Relaxed crystal structures

Li2YCuAs2 (P3m1), relaxed in PBE:
{"group": "P3m1", "cell": {"a": 4.173, "c": 6.717}, "sites": [["Y", "1a", 0, 0, 0], ["Li", "1a", 0, 0, 0.5], ["As", "1b", "1/3", "2/3", 0.2611], ["As", "1c", "2/3", "1/3", 0.752], ["Cu", "1b", "1/3", "2/3", 0.6511], ["Li", "1c", "2/3", "1/3", 0.357]]}

Li2YCuAs2 (P3m1), relaxed in r2SCAN:
{"group": "P3m1", "cell": {"a": 4.151, "c": 6.706}, "sites": [["Y", "1a", 0, 0, 0], ["Li", "1a", 0, 0, 0.5004], ["As", "1b", "1/3", "2/3", 0.2622], ["As", "1c", "2/3", "1/3", 0.7508], ["Cu", "1b", "1/3", "2/3", 0.6491], ["Li", "1c", "2/3", "1/3", 0.3595]]}

Li2LaCuAs2 (P3m1), relaxed in r2SCAN:
{"group": "P3m1", "cell": {"a": 4.247, "c": 6.991}, "sites": [["La", "1a", 0, 0, 0], ["Li", "1a", 0, 0, 0.5026], ["As", "1b", "1/3", "2/3", 0.2757], ["As", "1c", "2/3", "1/3", 0.7412], ["Cu", "1b", "1/3", "2/3", 0.6451], ["Li", "1c", "2/3", "1/3", 0.3676]]}

Li7Lu3Cu2As6 (P-3m1), relaxed in r2SCAN:
{"group": "P-3m1", "cell": {"a": 4.131, "c": 19.904}, "sites": [["Lu", "1a", 0, 0, 0], ["Lu", "2c", 0, 0, 0.3317], ["As", "2d", "1/3", "2/3", 0.0829], ["As", "2d", "2/3", "1/3", 0.2493], ["As", "2d", "1/3", "2/3", 0.4151], ["Cu", "2d", "1/3", "2/3", 0.2152], ["Li", "2d", "2/3", "1/3", 0.1182], ["Li", "2d", "2/3", "1/3", 0.4497], ["Li", "2c", 0, 0, 0.1666], ["Li", "1b", 0, 0, 0.5]]}

Li7Lu3Cu2As6 (P31m), relaxed in r2SCAN:
{"group": "P31m", "cell": {"a": 7.16, "c": 6.624}, "sites": [["Lu", "3c", 0.3346, 0, 0], ["Li", "3c", 0.3368, 0, 0.4985], ["As", "1a", 0, 0, 0.2517], ["As", "2b", "1/3", "2/3", 0.2544], ["As", "3c", 0.6641, 0, 0.7561], ["Li", "1a", 0, 0, 0.6487], ["Cu", "2b", "1/3", "2/3", 0.6483], ["Li", "3c", 0.6668, 0, 0.3553]]}

Li2ScCuAs2 (P3m1), relaxed in r2SCAN:
{"group": "P3m1", "cell": {"a": 4.069, "c": 6.428}, "sites": [["Sc", "1a", 0, 0, 0], ["Li", "1a", 0, 0, 0.4981], ["As", "1b", "1/3", "2/3", 0.2497], ["As", "1c", "2/3", "1/3", 0.764], ["Cu", "1b", "1/3", "2/3", 0.6509], ["Li", "1c", "2/3", "1/3", 0.3515]]}
